Relaxed structures: Ti8N4O

One point defect at a time was put into Ti8N4O: N vacancy (site 1 of 3); N vacancy (site 3 of 3); N interstitial. The perfect cell has 26 atoms. Its lattice was held, and the atoms relaxed.

A neutral N vacancy (site 1 of 3) in Ti8N4O (P-4m2), 26-atom cell, relaxed in r2SCAN:
{"group": "I-42m", "cell": {"a": 5.927, "c": 17.031}, "sites": [["N", "2a", 0, 0, 0], ["N", "4c", 0, 0.5, 0], ["N", "8i", 0.2489, 0.2489, 0.6249], ["O", "4d", 0, 0.5, 0.25], ["Ti", "4e", 0, 0, 0.1224], ["Ti", "4e", 0, 0, 0.3722], ["Ti", "8h", 0, 0.5, 0.124], ["Ti", "8i", 0.2431, 0.2431, 0.2444], ["Ti", "8i", 0.2462, 0.2462, 0.0071]]}

A neutral N vacancy (site 1 of 3) in Ti8N4O (P-4m2), 26-atom cell, relaxed in PBEsol:
{"group": "I-42m", "cell": {"a": 5.888, "c": 16.913}, "sites": [["N", "2a", 0, 0, 0], ["N", "4c", 0, 0.5, 0], ["N", "8i", 0.249, 0.249, 0.625], ["O", "4d", 0, 0.5, 0.25], ["Ti", "4e", 0, 0, 0.1221], ["Ti", "4e", 0, 0, 0.3726], ["Ti", "8h", 0, 0.5, 0.1242], ["Ti", "8i", 0.2438, 0.2438, 0.2441], ["Ti", "8i", 0.2457, 0.2457, 0.0073]]}

A neutral N vacancy (site 3 of 3) in Ti8N4O (P-4m2), 26-atom cell, relaxed in r2SCAN:
25
Lattice="-4.191 4.191 0 4.191 4.191 0 0 -4.191 -8.5155" pbc="T T T"
Ti 0 2.096 -8.418
Ti 0 -2.095 -8.322
Ti 0 0.026 -6.415
Ti -2.1 2.095 -6.366
N 0 2.095 -6.383
Ti 2.1 2.095 -6.366
Ti 0 4.165 -6.415
Ti 0 2.095 -4.392
Ti 0 -2.095 -4.275
N 0 -0.002 -4.298
N -2.096 2.095 -4.296
N 2.096 2.095 -4.296
N 0 4.193 -4.298
Ti -2.095 4.191 -4.137
Ti 2.095 4.191 -4.137
Ti -2.112 2.095 -2.195
Ti 2.112 2.095 -2.195
Ti 0 0.011 -2.127
N -2.095 4.191 -2.108
Ti 0 4.18 -2.127
N 2.095 4.191 -2.108
O 0 0 -0.016
Ti -2.095 4.191 -0.043
O 0 4.191 -0.016
Ti 2.095 4.191 -0.043

A neutral N vacancy (site 3 of 3) in Ti8N4O (P-4m2), 26-atom cell, relaxed in PBEsol:
25
Lattice="-4.1631 4.1631 0 4.1631 4.1631 0 0 -4.1631 -8.4565" pbc="T T T"
Ti 0 2.082 -8.363
Ti 0 -2.082 -8.29
Ti 0 0.027 -6.364
Ti 0 4.136 -6.364
Ti -2.084 2.082 -6.311
N 0 2.082 -6.348
Ti 2.084 2.082 -6.311
Ti 0 2.082 -4.365
N 0 -0.004 -4.264
N -2.081 2.082 -4.261
N 2.081 2.082 -4.261
N 0 4.167 -4.264
Ti 0 -2.082 -4.247
Ti -2.082 4.163 -4.105
Ti 2.082 4.163 -4.105
Ti -2.085 2.082 -2.184
Ti 2.085 2.082 -2.184
Ti 0 0.005 -2.11
N -2.082 4.163 -2.097
Ti 0 4.158 -2.11
N 2.082 4.163 -2.097
Ti -2.082 4.163 -0.061
Ti 2.082 4.163 -0.061
O 0 0.003 -0.002
O 0 4.16 -0.002

A neutral N interstitial in Ti8N4O (P-4m2), 26-atom cell, relaxed in r2SCAN:
{"group": "I-42m", "cell": {"a": 5.927, "c": 17.031}, "sites": [["N", "2a", 0, 0, 0], ["N", "4d", 0, 0.5, 0.25], ["N", "4e", 0, 0, 0.2506], ["N", "8i", 0.2482, 0.2482, 0.3752], ["O", "4c", 0, 0.5, 0], ["Ti", "4e", 0, 0, 0.1264], ["Ti", "4e", 0, 0, 0.3716], ["Ti", "8h", 0, 0.5, 0.1264], ["Ti", "8i", 0.2452, 0.2452, 0.9934], ["Ti", "8i", 0.2487, 0.2487, 0.2578]]}

A neutral N interstitial in Ti8N4O (P-4m2), 26-atom cell, relaxed in PBEsol:
{"group": "I-42m", "cell": {"a": 5.888, "c": 16.913}, "sites": [["N", "2a", 0, 0, 0], ["N", "4d", 0, 0.5, 0.25], ["N", "4e", 0, 0, 0.2506], ["N", "8i", 0.2481, 0.2481, 0.3753], ["O", "4c", 0, 0.5, 0], ["Ti", "4e", 0, 0, 0.1266], ["Ti", "4e", 0, 0, 0.3712], ["Ti", "8h", 0, 0.5, 0.1264], ["Ti", "8i", 0.2443, 0.2443, 0.9932], ["Ti", "8i", 0.2489, 0.2489, 0.2578]]}
